Relaxed structures from a DFT study of these cases:
- bulk polar (Pca21) Hf0.5Zr0.5O2; ordered alloy, stress-free
- bulk bcc Mo; stress-free
- a shorted capacitor of polar (Pca21) Hf0.5Zr0.5O2 (001) between Mo(110) electrodes; 4 cation planes thick, ordered alloy, bcc Mo strained to fit the film, abrupt single-domain model

They can include metastable forms, forms that only their symmetry keeps from distorting, and reference structures, such as a clean host or a free molecule. Many lattices were held, and may come from another functional. Learned potentials proposed many of the starting structures, and made any amorphous part.

A periodic stack of film and electrode (12 Hf, 55 Mo, 48 O and 12 Zr atoms), relaxed in r2SCAN+rVV10 with its third lattice vector free:
127
Lattice="5.2453 0 0 0.0046 15.1053 0 1.4556 2.652 21.5452" pbc="T T T"
Hf 5.091 5.011 0.059
O 0.747 1.619 0.555
O 3.368 5.984 0.642
O 3.421 0.966 0.731
O 3.418 11.045 0.739
O 0.787 6.62 0.804
O 0.768 11.618 0.793
O 1.397 3.979 1.121
O 4.031 3.613 1.215
O 4.015 8.599 1.182
O 1.371 9.081 1.208
O 4.017 13.624 1.2
O 1.371 14.122 1.192
Hf 0.174 2.608 2.438
Zr 2.767 4.991 2.478
Hf 5.415 7.672 2.501
Zr 2.788 10.019 2.466
Hf 0.188 12.7 2.486
Zr 2.803 15.061 2.501
O 4.624 0.884 3.104
O 1.957 1.704 3.065
O 4.548 5.959 3.133
O 1.941 6.735 3.151
O 1.944 11.711 3.211
O 4.485 11.114 3.459
O 3.848 3.582 3.723
O 1.192 4.023 3.701
O 3.915 13.685 3.742
O 1.267 14.049 3.732
O 3.863 8.671 3.756
O 1.225 9.064 3.789
Zr 2.392 2.661 4.998
Hf 5.006 4.956 4.995
Zr 2.402 7.578 5.027
Zr 2.582 12.682 4.988
Hf 5.073 15.074 4.97
Hf 5.079 9.924 5.061
O 3.225 0.864 5.438
O 0.616 1.693 5.517
O 3.195 5.832 5.53
O 0.578 6.709 5.609
O 1.06 11.481 5.733
O 1.38 13.962 6.166
O 3.919 3.541 6.298
O 1.215 4.06 6.297
O 3.906 8.63 6.278
O 3.828 11.245 6.293
O 4.019 13.76 6.347
O 1.322 8.952 6.423
Hf 5.451 12.584 7.276
Zr 2.703 15.167 7.436
Hf 5.356 2.629 7.494
Zr 2.747 4.789 7.585
Hf 5.298 7.659 7.565
Zr 2.759 9.908 7.596
O 2.022 1.948 7.771
O 4.595 15.916 7.854
O 4.085 6.174 7.99
O 1.45 6.322 8.34
O 1.67 11.47 8.346
O 1.147 14.033 8.592
Mo 2.02 2.272 9.908
Mo 0.687 10.307 9.976
Mo 4.736 15.937 9.957
Mo 4.343 3.559 10.087
Mo 1.423 4.924 10.064
Mo 4.003 6.291 10.097
Mo 1.3 7.673 10.063
Mo 3.677 9.008 10.084
Mo 3.028 11.801 10.071
Mo 5.265 13.134 10.209
Mo 2.428 14.529 10.209
Mo 3.436 1.508 12.178
Mo 5.846 2.849 12.176
Mo 2.964 4.235 12.209
Mo 5.385 5.621 12.216
Mo 2.527 6.981 12.234
Mo 4.939 8.345 12.237
Mo 2.061 9.738 12.209
Mo 4.46 11.069 12.226
Mo 1.564 12.424 12.225
Mo 3.94 13.842 12.235
Mo 1.052 15.251 12.199
Mo 2.027 2.187 14.367
Mo 4.405 3.547 14.382
Mo 1.547 4.902 14.396
Mo 3.953 6.283 14.407
Mo 1.11 7.675 14.404
Mo 3.479 9.031 14.43
Mo 5.859 10.393 14.417
Mo 3.007 11.769 14.407
Mo 5.38 13.146 14.401
Mo 2.489 14.527 14.391
Mo 4.872 15.92 14.371
Mo 3.926 13.828 16.547
Mo 6.349 15.219 16.543
Mo 3.468 16.573 16.537
Mo 5.823 2.866 16.58
Mo 2.981 4.238 16.594
Mo 5.373 5.568 16.606
Mo 2.492 6.935 16.572
Mo 4.877 8.321 16.606
Mo 2.054 9.759 16.642
Mo 4.418 11.104 16.626
Mo 1.539 12.461 16.632
Mo 3.569 8.981 18.643
Mo 4.861 15.795 18.591
Mo 2.123 17.324 18.601
Mo 6.385 7.659 18.685
Mo 5.335 13.243 18.68
Mo 4.442 3.437 18.814
Mo 1.413 4.761 18.838
Mo 3.892 6.155 18.779
Mo 2.992 11.957 18.81
Mo 2.433 14.519 18.805
Mo 5.839 10.294 18.865
O 2.797 7.602 20.056
O 5.597 6.348 20.173
O 4.834 11.841 20.194
O 2.163 16.102 20.319
O 4.762 16.954 20.337
O 2.081 11.008 20.4
Zr 3.991 5.208 21.536
Zr 3.879 10.306 21.494
Hf 6.517 12.66 21.511
Zr 3.875 15.369 21.504
Hf 6.5 17.646 21.474
